Relaxed point defects in Ag2MgSiSe4 (I-42m)

Each is one defect in a periodic cell, named by the atoms that it adds and removes. Nearby atoms may have rearranged, and its site needn't be the most stable one. Unless it was free, the lattice is the bulk crystal's, which may come from another functional.

Ag in place of one Se atom (Ag13Mg6Se23Si6, charge +1), relaxed in r2SCAN+rVV10:
48
Lattice="2.8714 -8.6142 -6.0171 2.8714 8.6142 -6.0171 8.6142 -2.8714 6.0171" pbc="T T T"
Ag 5.69 -2.868 -8.952
Ag 6.956 1.292 -7.727
Se 7.048 -4.482 -7.432
Se 4.428 -1.238 -7.397
Se 10.03 -1.24 -7.357
Se 4.487 4.261 -7.304
Si 5.737 -5.747 -6.064
Mg 8.544 -2.917 -6.015
Si 5.756 0.042 -6.01
Si 5.751 5.691 -6.001
Se 7.099 -6.933 -4.653
Se 10.21 -4.404 -4.71
Se 4.524 -4.339 -4.718
Se 7.029 -1.307 -4.675
Se 12.73 -1.337 -4.698
Se 10.156 1.296 -4.664
Se 4.368 6.966 -4.685
Se 4.394 1.227 -4.613
Se 7.044 4.402 -4.636
Ag 5.944 -8.741 -3.302
Ag 2.714 -5.438 -3.317
Ag 8.765 -5.679 -2.97
Ag 11.424 -2.836 -2.985
Ag 2.749 -0.081 -3.012
Ag 8.6 -0.043 -3.011
Ag 5.757 2.776 -3.027
Ag 5.766 -2.8 -2.932
Ag 11.567 2.714 -2.93
Ag 8.501 5.769 -2.895
Se 9.938 -7.383 -1.391
Se 7.292 -4.22 -1.378
Se 1.541 1.555 -1.354
Se 9.914 4.124 -1.422
Se 4.122 -1.572 -1.327
Se 9.853 -1.598 -1.306
Se 7.306 1.523 -1.342
Mg 11.468 -5.727 -0.071
Si 8.579 -8.595 -0.025
Mg 5.756 -5.726 0.025
Si 8.561 -2.923 0.029
Mg 5.732 -0.019 0.03
Si 8.612 2.854 -0.022
Mg 11.448 5.707 -0.048
Mg 11.419 -0.085 0.085
Se 9.863 -4.264 1.345
Se 7.241 -1.649 1.389
Se 9.919 1.592 1.363
Ag 8.636 -0.063 2.91

Ag in place of one Se atom (Ag13Mg6Se23Si6, charge -1), relaxed in r2SCAN+rVV10:
48
Lattice="2.8714 -8.6142 -6.0171 2.8714 8.6142 -6.0171 8.6142 -2.8714 6.0171" pbc="T T T"
Mg 5.8 0.1 -11.725
Ag 5.668 -2.411 -8.964
Ag 6.097 0.383 -8.049
Se 9.93 -1.205 -7.588
Se 7.049 -4.285 -7.518
Se 4.548 4.177 -7.499
Se 4.353 -1.277 -6.988
Mg 7.878 2.136 -6.542
Si 11.306 0.01 -6.169
Si 5.82 -5.635 -6.142
Si 5.755 5.578 -6.077
Mg 8.556 -2.783 -5.992
Mg 2.912 2.792 -5.93
Si 5.852 0.127 -5.596
Se 9.928 1.366 -4.951
Se 7.164 4.195 -4.928
Se 7.249 -6.87 -4.845
Se 4.56 -4.234 -4.839
Se 10.337 -4.246 -4.682
Se 12.735 -1.025 -4.678
Se 4.636 7.023 -4.642
Se 7.079 -1.371 -4.348
Se 4.337 1.298 -4.31
Ag 5.594 -7.927 -3.157
Ag 3.605 -5.86 -3.1
Ag 8.734 -5.489 -3.067
Ag 5.885 3.005 -2.974
Ag 8.436 5.596 -2.977
Ag 11.862 -2.792 -2.941
Ag 2.611 -0.09 -2.924
Ag 8.873 0.035 -2.94
Ag 11.318 2.585 -2.945
Ag 5.772 -3.029 -2.796
Se 9.824 -7.412 -1.553
Se 4.109 -1.614 -1.391
Se 9.95 -1.681 -1.266
Se 1.514 1.626 -1.283
Se 7.426 1.606 -1.336
Se 10.034 4.257 -1.316
Se 7.268 -4.388 -1.246
Mg 5.781 -0.058 -0.097
Mg 11.221 -5.906 -0.025
Si 8.537 -2.993 0.011
Si 8.703 2.948 0.016
Se 9.783 -4.326 1.422
Se 7.231 -1.659 1.362
Se 10.034 1.683 1.403
Ag 8.7 -0.062 2.832

Ag in place of one Se atom (Ag13Mg6Se23Si6, charge -3), loosely relaxed in r2SCAN+rVV10:
48
Lattice="2.8714 -8.6142 -6.0171 2.8714 8.6142 -6.0171 8.6142 -2.8714 6.0171" pbc="T T T"
Mg 5.824 0.075 -11.459
Ag 5.462 -2.364 -9.174
Ag 6.123 0.322 -8.612
Se 6.875 -4.357 -7.573
Se 9.916 -1.178 -7.495
Se 4.691 4.217 -7.443
Se 4.023 -1.608 -7.059
Si 5.684 -5.751 -6.197
Si 5.634 -0.085 -6.169
Mg 8.455 -2.863 -6.092
Si 11.265 0.026 -6.03
Mg 2.976 2.862 -5.984
Se 7.01 -7.12 -4.94
Se 4.327 -4.577 -4.804
Se 10.144 -4.387 -4.718
Se 10.022 1.435 -4.692
Se 7.31 4.301 -4.697
Se 6.954 -1.381 -4.633
Se 12.68 -1.043 -4.603
Se 4.413 1.247 -4.594
Se 4.727 6.971 -4.592
Ag 8.424 -5.806 -3.183
Ag 5.707 -3.153 -3.11
Ag 11.909 -3.078 -3.145
Ag 5.718 2.966 -3.081
Ag 8.649 -0.132 -3.048
Ag 2.87 -0.042 -2.935
Ag 8.587 5.772 -2.866
Ag 11.433 2.645 -2.764
Ag 5.892 -7.56 -2.449
Ag 3.98 -5.675 -2.374
Se 4.279 -1.684 -1.453
Se 7.379 1.637 -1.45
Se 9.72 -7.352 -1.449
Se 7.469 -4.101 -1.372
Se 10.061 -1.573 -1.35
Se 1.427 1.469 -1.347
Se 10.042 4.292 -1.206
Mg 5.754 -5.796 -0.354
Mg 5.804 -0.018 -0.192
Si 3.046 -3.005 0.017
Si 8.688 -2.799 0.025
Si 8.627 2.929 -0.023
Mg 11.068 -5.962 0.204
Se 7.273 -1.518 1.331
Se 9.936 1.612 1.333
Se 9.747 -4.178 1.543
Ag 8.61 0.033 3.001

Ag in place of one Se atom (Ag13Mg6Se23Si6, charge -2, atomic moments summing to 0.5 μB), relaxed in r2SCAN+rVV10:
48
Lattice="2.8714 -8.6142 -6.0171 2.8714 8.6142 -6.0171 8.6142 -2.8714 6.0171" pbc="T T T"
Mg 5.793 0.09 -11.696
Ag 5.591 -2.381 -9.15
Ag 6.189 0.361 -8.491
Se 6.91 -4.357 -7.541
Se 9.886 -1.191 -7.468
Se 4.645 4.243 -7.425
Se 4.075 -1.617 -7.151
Si 5.691 -5.74 -6.188
Si 5.645 -0.129 -6.108
Mg 8.462 -2.881 -6.03
Si 11.283 -0.024 -6.04
Mg 2.951 2.834 -5.982
Si 5.826 5.656 -5.99
Se 7.017 -7.102 -4.92
Se 4.292 -4.583 -4.818
Se 10.191 -4.378 -4.687
Se 10.041 1.355 -4.679
Se 7.19 4.356 -4.666
Se 6.923 -1.427 -4.573
Se 12.76 -1.06 -4.618
Se 4.417 1.231 -4.6
Se 4.683 7.122 -4.602
Ag 8.446 -5.763 -3.184
Ag 5.637 -3.188 -3.068
Ag 11.937 -2.991 -3.114
Ag 8.634 -0.169 -3.028
Ag 2.867 -0.079 -2.968
Ag 5.707 2.909 -3.03
Ag 8.548 5.811 -2.89
Ag 11.447 2.678 -2.822
Ag 5.948 -7.493 -2.428
Ag 3.999 -5.614 -2.348
Se 9.701 -7.407 -1.484
Se 7.416 -4.145 -1.352
Se 4.236 -1.681 -1.412
Se 10.046 -1.611 -1.353
Se 1.47 1.513 -1.42
Se 7.392 1.615 -1.426
Se 10.007 4.286 -1.273
Mg 5.71 -5.792 -0.253
Mg 5.803 -0.024 -0.166
Si 8.672 -2.838 0.015
Si 8.638 2.93 -0.02
Mg 11.083 -5.977 0.097
Se 7.283 -1.547 1.328
Se 9.98 1.645 1.332
Se 9.784 -4.219 1.483
Ag 8.63 0.051 2.932

Ag in place of one Mg atom (Ag13Mg5Se24Si6, charge -1), relaxed in r2SCAN+rVV10:
48
Lattice="2.8714 -8.6142 -6.0171 2.8714 8.6142 -6.0171 8.6142 -2.8714 6.0171" pbc="T T T"
Ag 5.762 -2.889 -9.041
Ag 8.621 -0.038 -9.043
Se 7.078 -4.418 -7.368
Se 4.433 -1.309 -7.391
Se 10.191 -1.293 -7.365
Se 7.038 1.29 -7.406
Se 4.437 4.436 -7.37
Si 5.758 -5.746 -6.048
Mg 2.871 -2.879 -6.017
Mg 8.642 -2.863 -6.013
Si 5.744 -0.005 -6.038
Si 11.49 0.001 -5.984
Si 5.744 5.724 -5.989
Se 7.043 -7.039 -4.656
Se 10.188 -4.453 -4.67
Se 4.463 -4.431 -4.679
Se 7.053 -1.291 -4.672
Se 4.448 1.299 -4.681
Se 10.167 1.331 -4.671
Se 7.075 4.405 -4.678
Se 12.765 -1.261 -4.632
Se 4.477 7 -4.643
Ag 8.635 -5.757 -3.011
Ag 2.867 -5.704 -3.028
Ag 5.743 -2.86 -3.016
Ag 11.479 -2.845 -3.03
Ag 2.884 0.033 -2.996
Ag 8.625 0.026 -3.009
Ag 5.75 2.876 -3.014
Ag 11.469 2.876 -2.995
Ag 8.595 5.725 -3
Se 7.316 -4.176 -1.365
Se 4.167 -1.587 -1.35
Se 1.598 1.597 -1.37
Se 9.865 4.134 -1.385
Se 9.92 -7.317 -1.346
Se 9.907 -1.574 -1.349
Se 7.258 1.518 -1.345
Mg 5.737 -5.76 -0.033
Si 8.61 -2.877 0.012
Mg 5.71 -0.034 0.034
Mg 11.48 0.004 -0.004
Si 8.597 2.855 -0.041
Ag 11.47 5.723 0.002
Se 9.909 1.572 1.333
Se 9.923 -4.17 1.364
Se 7.319 -1.58 1.38
Ag 8.658 0.016 3.013

Mg in place of one Se atom (Ag12Mg7Se23Si6, charge +2), relaxed in r2SCAN+rVV10:
48
Lattice="2.8714 -8.6142 -6.0171 2.8714 8.6142 -6.0171 8.6142 -2.8714 6.0171" pbc="T T T"
Ag 5.677 -2.959 -8.9
Mg 7.037 1.519 -7.881
Se 7.069 -4.55 -7.418
Se 4.361 -1.32 -7.42
Se 9.963 -1.146 -7.364
Se 4.659 4.194 -7.302
Mg 8.54 -2.924 -6.055
Si 5.718 0.02 -6.114
Si 5.729 -5.749 -6.027
Mg 2.889 2.856 -5.902
Se 10.215 -4.401 -4.762
Se 12.656 -1.4 -4.765
Se 6.992 -1.328 -4.761
Se 10.096 1.312 -4.669
Se 4.302 6.855 -4.726
Se 4.561 -4.323 -4.638
Se 4.356 1.152 -4.649
Se 7.063 4.296 -4.631
Se 7.059 -6.907 -4.536
Ag 2.58 -5.421 -3.515
Ag 5.872 -8.839 -3.423
Ag 8.456 -0.028 -3.08
Ag 5.714 2.656 -3.056
Ag 8.819 -5.632 -2.955
Ag 11.393 -2.881 -2.974
Ag 2.735 -0.117 -2.974
Ag 5.833 -2.71 -2.872
Ag 11.611 2.516 -2.881
Ag 8.329 5.727 -2.813
Se 9.912 4.063 -1.498
Se 9.958 -7.357 -1.377
Se 7.388 -4.13 -1.359
Se 9.948 -1.418 -1.383
Se 4.17 -1.517 -1.27
Se 7.262 1.486 -1.315
Se 1.541 1.554 -1.326
Si 8.706 -2.772 -0.089
Mg 11.441 5.674 -0.103
Si 8.564 -8.531 -0.034
Mg 11.464 -5.735 -0.007
Si 2.983 -2.924 0.044
Si 8.596 2.815 -0.039
Mg 5.74 0.007 0.151
Mg 6.778 -4.718 1.082
Se 9.806 -4.224 1.345
Se 7.272 -1.731 1.403
Se 9.895 1.572 1.364
Ag 8.612 -0.086 2.93

Mg in place of one Se atom (Ag12Mg7Se23Si6, charge -2), relaxed in r2SCAN+rVV10:
48
Lattice="2.8714 -8.6142 -6.0171 2.8714 8.6142 -6.0171 8.6142 -2.8714 6.0171" pbc="T T T"
Mg 5.786 0.096 -11.841
Ag 5.715 -2.619 -9.031
Mg 6.004 0.304 -8.599
Se 7.025 -4.411 -7.503
Se 9.87 -1.156 -7.474
Se 4.656 4.223 -7.435
Se 4.195 -1.455 -7.242
Si 5.714 -5.748 -6.184
Mg 8.5 -2.85 -6.012
Si 5.775 -0.038 -5.968
Si 11.295 -0.008 -6.006
Mg 2.995 2.868 -5.955
Si 5.812 5.648 -5.92
Se 6.995 -7.123 -4.897
Se 4.31 -4.545 -4.864
Se 10.187 -4.394 -4.692
Se 10.037 1.431 -4.713
Se 7.271 4.318 -4.697
Se 12.812 -1.137 -4.59
Se 6.906 -1.48 -4.501
Se 4.408 1.224 -4.539
Se 4.575 7.215 -4.523
Ag 8.478 -5.824 -3.191
Ag 8.636 -0.101 -3.116
Ag 5.811 2.886 -3.076
Ag 5.547 -3.236 -2.98
Ag 11.588 -2.819 -3.021
Ag 2.854 -0.152 -2.938
Ag 8.481 5.802 -2.864
Ag 11.494 2.659 -2.846
Ag 5.771 -7.595 -2.469
Ag 3.902 -5.701 -2.408
Se 9.73 -7.397 -1.46
Se 1.497 1.548 -1.471
Se 7.472 -4.131 -1.402
Se 4.231 -1.671 -1.354
Se 7.405 1.597 -1.388
Se 9.988 -1.489 -1.298
Se 10.003 4.261 -1.324
Mg 5.719 -5.789 -0.372
Mg 5.814 -0.029 -0.125
Mg 11.201 -5.888 -0.025
Si 8.672 -2.837 0.02
Si 8.66 2.931 -0.016
Se 9.987 1.646 1.345
Se 9.837 -4.237 1.427
Se 7.274 -1.586 1.355
Ag 8.588 0.065 2.912

Mg in place of one Se atom (Ag12Mg7Se23Si6, charge +1, atomic moments summing to 0.5 μB), loosely relaxed in r2SCAN+rVV10:
48
Lattice="2.8714 -8.6142 -6.0171 2.8714 8.6142 -6.0171 8.6142 -2.8714 6.0171" pbc="T T T"
Ag 5.799 -2.767 -9.05
Ag 8.069 0.582 -8.685
Se 9.983 -1.123 -7.594
Se 7.05 -4.478 -7.456
Se 4.441 -1.299 -7.381
Se 4.699 4.092 -7.385
Mg 6.963 2.279 -6.716
Si 5.716 -5.734 -6.088
Mg 8.594 -2.847 -6.136
Si 5.759 0.009 -5.987
Mg 2.939 8.55 -5.999
Mg 2.947 2.831 -5.846
Se 9.991 1.293 -4.871
Se 4.415 -4.394 -4.763
Se 10.196 -4.394 -4.764
Se 12.678 -1.342 -4.818
Se 7.153 4.158 -4.812
Se 6.868 -7.109 -4.66
Se 7.052 -1.383 -4.67
Se 4.614 7.003 -4.653
Se 4.288 1.072 -4.51
Ag 3.201 -6.216 -3.308
Ag 8.58 -5.776 -3.22
Ag 5.681 2.733 -3.077
Ag 5.773 -2.967 -3.032
Ag 11.51 -2.906 -3.029
Ag 8.549 0.025 -3.042
Ag 2.599 -0.196 -2.902
Ag 8.543 5.727 -2.883
Ag 11.271 2.119 -2.743
Se 9.884 -7.287 -1.479
Se 9.994 4.053 -1.467
Se 7.434 -4.146 -1.423
Se 4.183 -1.66 -1.418
Se 10.045 -1.42 -1.413
Se 1.476 1.596 -1.394
Se 7.26 1.521 -1.335
Si 8.563 -8.584 -0.164
Si 8.727 -2.754 -0.177
Mg 11.424 -5.724 -0.081
Si 2.949 -2.957 -0.03
Mg 5.63 -0.017 0.013
Si 8.598 2.837 -0.037
Mg 7.02 -4.707 1.094
Se 9.722 -4.236 1.311
Se 7.257 -1.667 1.276
Se 9.937 1.617 1.359
Ag 8.554 -0.023 2.869

Mg in place of one Se atom (Ag12Mg7Se23Si6, charge -1, atomic moments summing to 0.4 μB), relaxed in r2SCAN+rVV10:
48
Lattice="2.8714 -8.6142 -6.0171 2.8714 8.6142 -6.0171 8.6142 -2.8714 6.0171" pbc="T T T"
Ag 5.747 -2.55 -9.074
Mg 6.119 0.349 -8.444
Se 7.001 -4.376 -7.488
Se 9.868 -1.156 -7.463
Se 4.622 4.229 -7.42
Se 4.246 -1.444 -7.251
Si 5.706 -5.729 -6.177
Mg 8.499 -2.859 -5.982
Si 11.323 -0.02 -6.045
Si 5.78 5.662 -5.98
Mg 2.895 -8.544 -5.929
Si 5.766 -0.059 -5.891
Mg 2.949 2.826 -5.947
Se 7 -7.105 -4.895
Se 4.296 -4.531 -4.851
Se 10.209 -4.381 -4.681
Se 12.824 -1.133 -4.652
Se 10.063 1.348 -4.698
Se 7.144 4.36 -4.673
Se 4.603 7.178 -4.631
Se 6.921 -1.482 -4.455
Se 4.388 1.214 -4.512
Ag 8.482 -5.778 -3.199
Ag 11.693 -2.822 -3.05
Ag 5.573 -3.233 -2.985
Ag 8.649 -0.121 -3.044
Ag 5.757 2.867 -3.014
Ag 2.809 -0.151 -2.938
Ag 11.491 2.676 -2.873
Ag 8.469 5.831 -2.893
Ag 5.87 -7.513 -2.465
Ag 3.938 -5.643 -2.401
Se 9.734 -7.403 -1.493
Se 1.498 1.579 -1.482
Se 7.41 -4.192 -1.362
Se 4.208 -1.678 -1.372
Se 7.391 1.583 -1.383
Se 9.961 4.247 -1.373
Se 9.993 -1.575 -1.309
Mg 5.669 -5.809 -0.257
Mg 11.211 -5.888 -0.065
Mg 5.803 -0.043 -0.115
Si 8.648 -2.877 0.019
Si 8.649 2.925 -0.022
Se 10.007 1.667 1.333
Se 9.841 -4.263 1.407
Se 7.278 -1.599 1.352
Ag 8.611 0.078 2.865

Mg in place of one Ag atom (Ag11Mg7Se24Si6, charge +1), relaxed in r2SCAN+rVV10:
48
Lattice="2.8714 -8.6142 -6.0171 2.8714 8.6142 -6.0171 8.6142 -2.8714 6.0171" pbc="T T T"
Ag 5.755 -2.896 -9.022
Ag 8.608 -0.047 -9.038
Se 4.444 -1.311 -7.388
Se 10.202 -1.305 -7.354
Se 7.028 1.327 -7.422
Se 4.456 4.395 -7.42
Se 7.007 -4.447 -7.323
Si 5.729 -5.786 -5.994
Mg 8.613 -2.876 -6.003
Si 5.706 0.008 -6.02
Mg 2.885 8.564 -6.035
Se 10.198 -4.43 -4.66
Se 7.045 -1.263 -4.687
Se 4.44 1.323 -4.662
Se 7.05 4.415 -4.661
Se 4.448 6.989 -4.684
Se 7.038 -7.056 -4.632
Se 4.408 -4.453 -4.61
Se 12.835 -1.288 -4.632
Se 10.19 1.287 -4.644
Mg 2.871 -5.746 -3.011
Ag 8.635 -5.731 -3.017
Ag 11.492 -2.868 -3.006
Ag 5.77 -2.831 -3.015
Ag 2.862 0.02 -3.017
Ag 8.597 0.011 -2.988
Ag 5.721 2.897 -2.979
Se 9.927 -7.315 -1.36
Se 7.306 -4.181 -1.371
Se 4.166 -1.568 -1.37
Se 9.908 -1.576 -1.37
Se 7.29 1.574 -1.352
Se 9.904 4.173 -1.366
Se 1.548 1.564 -1.35
Si 8.622 -8.59 -0.002
Mg 5.778 -5.741 0.014
Mg 11.463 -5.717 -0.006
Si 2.914 -2.895 -0.01
Si 8.606 -2.874 -0.011
Mg 5.739 -0.006 0.009
Mg 11.442 -0.019 0.008
Si 8.608 2.868 -0.003
Se 7.316 -1.571 1.348
Se 9.921 1.578 1.349
Se 9.909 -4.163 1.357
Ag 8.608 -5.727 3.007
Ag 5.746 -2.858 2.991
Ag 8.621 0.001 2.988

Si in place of one Se atom (Ag12Mg6Se23Si7, charge -2), relaxed in r2SCAN+rVV10:
48
Lattice="2.8714 -8.6142 -6.0171 2.8714 8.6142 -6.0171 8.6142 -2.8714 6.0171" pbc="T T T"
Mg 5.968 0.233 -11.167
Ag 5.693 -2.566 -9.174
Si 6.682 0.923 -8.106
Ag 5.571 2.991 -8.124
Se 6.963 -4.437 -7.502
Se 10.249 -1.399 -7.443
Se 4.184 4.885 -7.325
Se 4.217 -1.578 -7.244
Si 5.733 -0.09 -6.265
Si 5.783 -5.771 -6.054
Mg 8.57 -2.901 -6.105
Mg 2.976 2.9 -6.055
Si 11.387 -0.014 -6.013
Mg 2.784 -3.114 -5.82
Se 9.93 1.385 -4.9
Se 7.183 4.279 -4.869
Se 7.241 -7.046 -4.819
Se 10.164 -4.435 -4.667
Se 7.016 -1.357 -4.746
Se 4.493 1.246 -4.746
Se 4.419 -4.712 -4.571
Se 12.694 -0.961 -4.405
Se 4.878 7.084 -4.371
Ag 5.674 -2.939 -3.152
Ag 10.884 3.162 -3.219
Ag 11.68 -2.976 -3.069
Ag 8.687 -0.1 -3.098
Ag 5.777 2.92 -3.086
Ag 8.73 5.477 -3.056
Ag 8.622 -5.767 -2.962
Ag 2.889 0.072 -3.026
Ag 6.092 -8.068 -2.678
Se 9.902 -7.391 -1.357
Se 7.303 -4.148 -1.409
Se 4.235 -1.569 -1.408
Se 9.987 -1.598 -1.376
Se 7.453 1.635 -1.443
Se 1.531 1.421 -1.194
Se 10.062 4.376 -1.032
Mg 5.418 -6.007 -0.642
Mg 5.887 -0.018 -0.148
Si 8.641 -2.897 -0.046
Si 2.953 -2.845 0.041
Si 8.676 2.914 0.032
Se 7.337 -1.59 1.33
Se 9.872 -4.197 1.398
Se 9.935 1.548 1.397
Ag 8.704 -0.109 3.063

Si in place of one Se atom (Ag12Mg6Se23Si7, charge -1, atomic moments summing to 0.5 μB), loosely relaxed in r2SCAN+rVV10:
48
Lattice="2.8714 -8.6142 -6.0171 2.8714 8.6142 -6.0171 8.6142 -2.8714 6.0171" pbc="T T T"
Mg 5.795 0.019 -11.609
Ag 5.7 -2.57 -9.075
Si 6.705 1.005 -7.855
Se 6.955 -4.448 -7.51
Se 10.141 -1.364 -7.423
Se 4.418 4.432 -7.346
Se 4.202 -1.495 -7.241
Mg 8.402 2.591 -6.423
Si 5.742 -5.743 -6.066
Mg 8.51 -2.916 -6.078
Si 5.659 -0.055 -6.123
Si 11.411 -0.045 -6.014
Si 5.789 5.708 -5.979
Se 7.161 -7.001 -4.783
Se 10.096 1.364 -4.783
Se 7.167 4.316 -4.799
Se 4.559 -4.361 -4.681
Se 10.175 -4.398 -4.683
Se 7.058 -1.27 -4.719
Se 4.437 1.279 -4.66
Se 12.78 -1.104 -4.518
Se 4.733 7.095 -4.484
Ag 5.786 2.922 -3.061
Ag 8.66 -5.738 -2.988
Ag 11.632 -2.915 -3.038
Ag 5.873 -2.758 -2.963
Ag 8.707 -0.003 -3.036
Ag 2.805 0.081 -3.007
Ag 11.355 2.811 -2.96
Ag 8.619 5.614 -3.003
Ag 3.172 -5.529 -2.844
Ag 6.021 -8.072 -2.702
Se 9.883 -7.421 -1.388
Se 7.293 -4.225 -1.357
Se 4.134 -1.575 -1.402
Se 9.91 -1.631 -1.356
Se 7.37 1.599 -1.394
Se 1.483 1.506 -1.24
Se 10.01 4.259 -1.203
Mg 5.781 -0.038 -0.107
Si 8.578 -2.915 0
Mg 11.46 -0.056 0.026
Si 8.632 2.896 0.018
Mg 11.298 -5.895 0.115
Se 7.278 -1.584 1.344
Se 9.833 -4.191 1.429
Se 9.95 1.609 1.387
Ag 8.689 -0.064 2.969

Si in place of one Ag atom (Ag11Mg6Se24Si7, charge +3), relaxed in r2SCAN+rVV10:
48
Lattice="2.8714 -8.6142 -6.0171 2.8714 8.6142 -6.0171 8.6142 -2.8714 6.0171" pbc="T T T"
Ag 5.768 -3.005 -9.029
Ag 8.716 -0.193 -9.033
Si 5.728 2.86 -9.03
Se 6.914 1.332 -7.679
Se 4.547 4.338 -7.661
Se 4.42 -1.435 -7.362
Se 10.311 -1.378 -7.292
Se 6.894 -4.426 -7.138
Si 5.561 0.006 -6.046
Si 5.729 -5.911 -5.89
Mg 8.625 -2.875 -5.939
Mg 2.957 8.486 -5.906
Se 7.045 -1.139 -4.771
Se 10.267 -4.399 -4.651
Se 10.087 1.285 -4.691
Se 4.412 1.41 -4.704
Se 7.089 4.305 -4.73
Se 4.519 6.823 -4.685
Se 7.089 -7.086 -4.526
Se 12.876 -1.219 -4.39
Se 4.355 -4.535 -4.344
Ag 8.65 5.648 -3.062
Ag 8.773 -5.718 -2.986
Ag 5.817 -2.668 -3.042
Ag 2.792 0.156 -3.032
Ag 11.504 -2.948 -2.905
Ag 8.484 0.068 -2.94
Ag 5.593 3.047 -2.924
Se 7.332 -4.14 -1.473
Se 9.849 -1.567 -1.449
Se 4.158 -1.479 -1.42
Se 7.244 1.698 -1.376
Se 10.012 -7.346 -1.327
Se 9.99 4.19 -1.333
Se 1.475 1.563 -1.242
Mg 5.822 -5.719 -0.153
Si 3.071 -2.903 -0.051
Mg 11.395 -0.052 -0.112
Si 8.612 -8.506 -0.001
Si 8.573 -2.843 -0.042
Mg 5.775 0.045 -0.01
Si 8.642 2.888 -0.016
Mg 11.383 -5.701 0.107
Se 7.272 -1.566 1.327
Se 9.955 1.548 1.289
Se 9.868 -4.093 1.376
Ag 8.514 -5.734 2.912
Ag 8.656 -0.029 2.921

Si in place of one Ag atom (Ag11Mg6Se24Si7, charge +2, atomic moments summing to 0.6 μB), relaxed in r2SCAN+rVV10:
48
Lattice="2.8714 -8.6142 -6.0171 2.8714 8.6142 -6.0171 8.6142 -2.8714 6.0171" pbc="T T T"
Ag 5.742 -2.95 -9.034
Ag 8.653 -0.108 -9.043
Se 4.513 4.376 -7.561
Se 7.005 1.27 -7.465
Se 10.236 -1.366 -7.353
Se 4.445 -1.379 -7.35
Se 6.963 -4.422 -7.239
Si 5.73 -5.825 -5.95
Mg 8.63 -2.882 -5.953
Si 5.664 -0.029 -5.985
Mg 2.91 8.55 -5.967
Se 7.041 -1.261 -4.665
Se 10.113 1.26 -4.68
Se 4.444 1.363 -4.674
Se 7.06 4.379 -4.71
Se 4.465 6.92 -4.688
Se 7.054 -7.049 -4.575
Se 10.271 -4.402 -4.646
Se 4.385 -4.455 -4.514
Se 12.828 -1.223 -4.547
Si 2.9 -5.771 -3.013
Ag 8.725 -5.711 -3.021
Ag 5.756 -2.787 -2.969
Ag 2.81 0.124 -3.035
Ag 5.66 2.995 -2.961
Ag 11.552 -2.89 -2.943
Ag 8.521 0.049 -2.938
Se 9.953 -7.337 -1.359
Se 7.331 -4.178 -1.413
Se 9.879 -1.581 -1.416
Se 4.143 -1.492 -1.396
Se 7.258 1.655 -1.357
Se 9.971 4.171 -1.352
Se 1.506 1.582 -1.293
Mg 5.795 -5.728 -0.059
Mg 11.439 -0.058 -0.068
Si 8.589 -8.563 -0.032
Mg 11.396 -5.703 0.033
Si 2.979 -2.879 -0.039
Si 8.588 -2.858 -0.024
Mg 5.748 0.036 0.003
Si 8.64 2.878 -0.009
Se 7.283 -1.566 1.329
Se 9.951 1.544 1.303
Se 9.886 -4.123 1.371
Ag 8.549 -5.757 2.921
Ag 8.635 -0.017 2.942
Ag 5.781 -2.943 2.968

Si in place of one Mg atom (Ag12Mg5Se24Si7, charge +1, atomic moments summing to 0.6 μB), loosely relaxed in r2SCAN+rVV10:
48
Lattice="2.8714 -8.6142 -6.0171 2.8714 8.6142 -6.0171 8.6142 -2.8714 6.0171" pbc="T T T"
Si 5.732 -0.007 -11.783
Ag 5.797 -2.765 -9.011
Ag 8.531 -0.012 -9.025
Ag 5.707 2.756 -9.011
Se 6.891 -4.58 -7.407
Se 10.117 -1.336 -7.4
Se 4.461 4.41 -7.387
Se 4.432 -1.31 -7.343
Se 7.044 1.298 -7.315
Mg 8.526 -2.956 -6.069
Si 5.735 -0.016 -5.979
Mg 2.891 2.851 -5.998
Mg 8.63 2.882 -5.983
Si 5.649 -5.837 -5.95
Se 12.776 -1.302 -4.772
Se 4.456 7.04 -4.76
Se 7.028 -7.11 -4.672
Se 10.203 -4.387 -4.651
Se 7.043 -1.348 -4.664
Se 4.373 -4.499 -4.641
Se 4.442 1.287 -4.604
Se 10.208 1.332 -4.628
Se 7.105 4.478 -4.615
Ag 8.6 -5.735 -3.075
Ag 5.72 -2.906 -3.037
Ag 11.567 -2.837 -3.011
Ag 2.79 -0.025 -3.022
Ag 8.601 -0.023 -3.047
Ag 5.757 2.902 -3.011
Se 9.89 -7.325 -1.426
Se 7.305 -4.192 -1.398
Se 9.942 -1.552 -1.395
Se 4.198 -1.546 -1.403
Se 7.467 1.714 -1.397
Se 1.353 1.354 -1.245
Se 10.113 4.367 -1.225
Si 8.528 -8.567 -0.078
Si 2.965 -2.921 -0.061
Si 8.623 -2.873 -0.075
Mg 5.806 0.077 -0.108
Mg 11.455 -5.782 -0.026
Si 8.698 2.936 0.094
Se 9.903 -4.178 1.293
Se 7.326 -1.533 1.251
Se 9.971 1.59 1.413
Ag 8.666 -5.67 3.044
Ag 5.861 -2.77 3.018
Ag 8.61 -0.064 2.987
